Relaxed structures from a DFT study of atomic H adsorbed on Si-terminated tetragonal WSi2(112)

They can include metastable forms and reference structures, such as a clean host or a free molecule. Learned potentials proposed many of the starting structures, and made any amorphous part.

A slab (HSi60W24), relaxed in rev-vdW-DF2 with the first 48 atoms held:
85
Lattice="12.8777 0 0 -3.2607 9.6582 0 0 0 22.5" pbc="T T F"
Si 3.079 3.092 6
Si 9.518 3.092 6
Si -0.154 6.311 6
Si 6.285 6.311 6
Si 3.051 9.531 6
Si 9.49 9.531 6
Si 5.51 2.3 6.67
Si 11.949 2.3 6.67
Si 2.276 5.519 6.67
Si 8.715 5.519 6.67
Si -0.957 8.739 6.67
Si 5.482 8.739 6.67
W 1.479 1.485 7.322
W 7.918 1.485 7.322
W 4.685 4.705 7.322
W 11.124 4.705 7.322
W 1.451 7.924 7.322
W 7.89 7.924 7.322
Si 3.887 0.671 7.973
Si 10.326 0.671 7.973
Si 0.654 3.89 7.973
Si 7.093 3.89 7.973
Si 3.86 7.109 7.973
Si 10.299 7.109 7.973
Si 3.085 3.098 8.643
Si 9.524 3.098 8.643
Si -0.148 6.317 8.643
Si 6.29 6.317 8.643
Si 3.057 9.537 8.643
Si 9.496 9.537 8.643
W 5.493 2.283 9.294
W 11.932 2.283 9.294
W 2.26 5.503 9.294
W 8.699 5.503 9.294
W -0.973 8.722 9.294
W 5.465 8.722 9.294
Si 1.462 1.468 9.946
Si 7.901 1.468 9.946
Si 4.668 4.688 9.946
Si 11.107 4.688 9.946
Si 1.435 7.907 9.946
Si 7.874 7.907 9.946
Si 3.893 0.676 10.616
Si 10.332 0.676 10.616
Si 0.66 3.896 10.616
Si 7.099 3.896 10.616
Si 3.866 7.115 10.616
Si 10.304 7.115 10.616
W 3.079 3.092 11.275
W 9.514 3.09 11.271
W -0.155 6.31 11.275
W 6.29 6.306 11.262
W 3.046 9.534 11.267
W 9.49 9.528 11.271
Si 5.502 2.3 11.876
Si 11.939 2.298 11.876
Si 2.275 5.518 11.874
Si 8.707 5.519 11.878
Si -0.962 8.737 11.876
Si 5.483 8.737 11.874
Si 1.466 1.454 12.762
Si 7.9 1.454 12.753
Si 4.665 4.688 12.782
Si 11.108 4.674 12.762
Si 1.445 7.891 12.769
Si 7.875 7.893 12.767
W 3.916 0.704 13.185
W 10.354 0.701 13.184
W 0.676 3.918 13.171
W 7.117 3.919 13.178
W 3.887 7.133 13.162
W 10.332 7.14 13.178
Si 9.52 3.048 13.887
Si 3.065 3.072 13.883
Si -0.132 6.255 13.891
Si 6.286 6.273 13.88
Si 3.056 9.479 13.884
Si 9.496 9.487 13.885
Si -0.721 2.217 14.368
Si 5.688 2.223 14.372
Si 8.913 5.432 14.378
Si -0.756 8.646 14.372
Si 5.614 8.676 14.363
Si 2.455 5.439 14.5
H 2.364 5.429 16.004

A slab (HSi60W24), relaxed in rev-vdW-DF2 with the first 48 atoms held:
85
Lattice="12.8777 0 0 -3.2607 9.6582 0 0 0 22.5" pbc="T T F"
Si 3.079 3.092 6
Si 9.518 3.092 6
Si -0.154 6.311 6
Si 6.285 6.311 6
Si 3.051 9.531 6
Si 9.49 9.531 6
Si 5.51 2.3 6.67
Si 11.949 2.3 6.67
Si 2.276 5.519 6.67
Si 8.715 5.519 6.67
Si -0.957 8.739 6.67
Si 5.482 8.739 6.67
W 1.479 1.485 7.322
W 7.918 1.485 7.322
W 4.685 4.705 7.322
W 11.124 4.705 7.322
W 1.451 7.924 7.322
W 7.89 7.924 7.322
Si 3.887 0.671 7.973
Si 10.326 0.671 7.973
Si 0.654 3.89 7.973
Si 7.093 3.89 7.973
Si 3.86 7.109 7.973
Si 10.299 7.109 7.973
Si 3.085 3.098 8.643
Si 9.524 3.098 8.643
Si -0.148 6.317 8.643
Si 6.29 6.317 8.643
Si 3.057 9.537 8.643
Si 9.496 9.537 8.643
W 5.493 2.283 9.294
W 11.932 2.283 9.294
W 2.26 5.503 9.294
W 8.699 5.503 9.294
W -0.973 8.722 9.294
W 5.465 8.722 9.294
Si 1.462 1.468 9.946
Si 7.901 1.468 9.946
Si 4.668 4.688 9.946
Si 11.107 4.688 9.946
Si 1.435 7.907 9.946
Si 7.874 7.907 9.946
Si 3.893 0.676 10.616
Si 10.332 0.676 10.616
Si 0.66 3.896 10.616
Si 7.099 3.896 10.616
Si 3.866 7.115 10.616
Si 10.304 7.115 10.616
W 3.072 3.09 11.274
W 9.52 3.091 11.267
W -0.162 6.31 11.273
W 6.283 6.301 11.273
W 3.057 9.534 11.297
W 9.482 9.527 11.277
Si 5.522 2.279 11.9
Si 11.94 2.3 11.883
Si 2.274 5.509 11.88
Si 8.71 5.514 11.883
Si -0.97 8.738 11.88
Si 5.465 8.747 11.902
Si 7.931 1.494 12.691
Si 4.643 4.687 12.732
Si 1.394 7.878 12.699
Si 7.875 7.884 12.745
Si 1.453 1.456 12.753
Si 11.103 4.675 12.758
W 3.926 0.698 13.186
W 10.364 0.703 13.179
W 0.681 3.925 13.181
W 7.126 3.922 13.177
W 3.891 7.143 13.187
W 10.325 7.145 13.183
Si 3.007 3.099 13.885
Si 9.517 3.053 13.885
Si 6.288 6.237 13.885
Si -0.183 6.31 13.898
Si 2.944 9.42 13.898
Si 9.485 9.512 13.892
H 7.243 0.805 14.435
Si 12.076 2.281 14.4
Si 5.333 2.605 14.393
Si 8.908 5.441 14.398
Si 2.225 5.691 14.394
Si 5.805 8.557 14.395
Si -0.912 8.809 14.399
